Relaxed structures from a DFT study of these cases:
- bulk tetragonal (P4mm) PbTiO3; stress-free
- bulk fcc Pt; stress-free
- a shorted capacitor of tetragonal (P4mm) PbTiO3 (001) between Pt(001) electrodes; 17 cation planes thick, ending in PbO, fcc Pt strained to fit the film, abrupt single-domain model

They can include metastable forms, forms that only their symmetry keeps from distorting, and reference structures, such as a clean host or a free molecule. Many lattices were held, and may come from another functional. Learned potentials proposed many of the starting structures, and made any amorphous part.

A periodic stack of film and electrode (1 La, 25 O, 8 Pb, 10 Pt and 8 Ti atoms), relaxed in r2SCAN+rVV10 with its third lattice vector free:
52
Lattice="3.8785 0 0 0 3.8785 0 0 1.9393 45.4614" pbc="T T T"
Pb 0 3.879 0.058
O 0 1.939 1.754
O 1.939 3.879 1.754
Ti 1.939 1.939 1.934
O 1.939 1.939 3.77
Pb 0 3.879 4.034
O 0 1.939 5.77
O 1.939 3.879 5.77
Ti 1.939 1.939 5.981
O 1.939 1.939 7.816
Pb 0 3.879 8.071
O 0 1.939 9.81
O 1.939 3.879 9.809
Ti 1.939 1.939 10.022
O 1.939 1.939 11.857
Pb 0 3.879 12.112
O 0 1.939 13.851
O 1.939 3.879 13.85
Ti 1.939 1.939 14.063
O 1.939 1.939 15.898
Pb 0 3.879 16.153
O 0 1.939 17.892
O 1.939 3.879 17.891
Ti 1.939 1.939 18.104
O 1.939 1.939 19.939
Pb 0 3.879 20.195
O 0 1.939 21.933
O 1.939 3.879 21.933
Ti 1.939 1.939 22.145
O 1.939 1.939 23.981
Pb 0 3.879 24.239
O 0 1.939 25.979
O 1.939 3.879 25.979
Ti 1.939 1.939 26.184
O 1.939 1.939 28.022
Pb 0 3.879 28.283
O 0 1.939 30.074
O 1.939 3.879 30.077
Ti 1.939 1.939 30.234
O 1.939 1.939 32.031
La 0 3.879 32.491
Pt 0 1.939 34.834
Pt 1.939 3.879 34.882
Pt 1.939 1.939 36.884
Pt 0 3.879 36.923
Pt 0 1.939 38.942
Pt 1.939 3.879 38.887
Pt 1.939 1.939 40.921
Pt 0 3.879 40.915
Pt 0 1.939 42.795
Pt 1.939 3.879 43.126
O 1.939 3.879 45.176

A periodic stack of film and electrode (1 La, 25 O, 8 Pb, 10 Pt and 8 Ti atoms), relaxed in r2SCAN+rVV10 with its third lattice vector free:
52
Lattice="3.8785 0 0 0 3.8785 0 0 1.9393 46.6528" pbc="T T T"
O 0 1.939 1.576
O 1.939 3.879 1.577
Ti 1.939 1.939 1.862
O 1.939 1.939 3.678
Pb 0 3.879 4.107
O 0 1.939 5.728
O 1.939 3.879 5.728
Ti 1.939 1.939 6.025
O 1.939 1.939 7.813
Pb 0 3.879 8.225
O 0 1.939 9.86
O 1.939 3.879 9.86
Ti 1.939 1.939 10.165
O 1.939 1.939 11.952
Pb 0 3.879 12.363
O 0 1.939 14.001
O 1.939 3.879 14
Ti 1.939 1.939 14.307
O 1.939 1.939 16.093
Pb 0 3.879 16.504
O 0 1.939 18.142
O 1.939 3.879 18.141
Ti 1.939 1.939 18.448
O 1.939 1.939 20.235
Pb 0 3.879 20.645
O 0 1.939 22.284
O 1.939 3.879 22.283
Ti 1.939 1.939 22.59
O 1.939 1.939 24.377
Pb 0 3.879 24.785
O 0 1.939 26.423
O 1.939 3.879 26.423
Ti 1.939 1.939 26.729
O 1.939 1.939 28.515
Pb 0 3.879 28.927
O 0 1.939 30.563
O 1.939 3.879 30.563
Ti 1.939 1.939 30.871
O 1.939 1.939 32.665
Pb 0 3.879 33.094
Pt 1.939 1.939 35.775
Pt 0 3.879 35.769
Pt 0 1.939 37.764
Pt 1.939 3.879 37.768
Pt 1.939 1.939 39.753
Pt 0 3.879 39.781
Pt 0 1.939 41.753
Pt 1.939 3.879 41.768
Pt 0 3.879 43.728
Pt 1.939 1.939 43.757
O 1.939 3.879 46.369
La 0 1.939 46.585
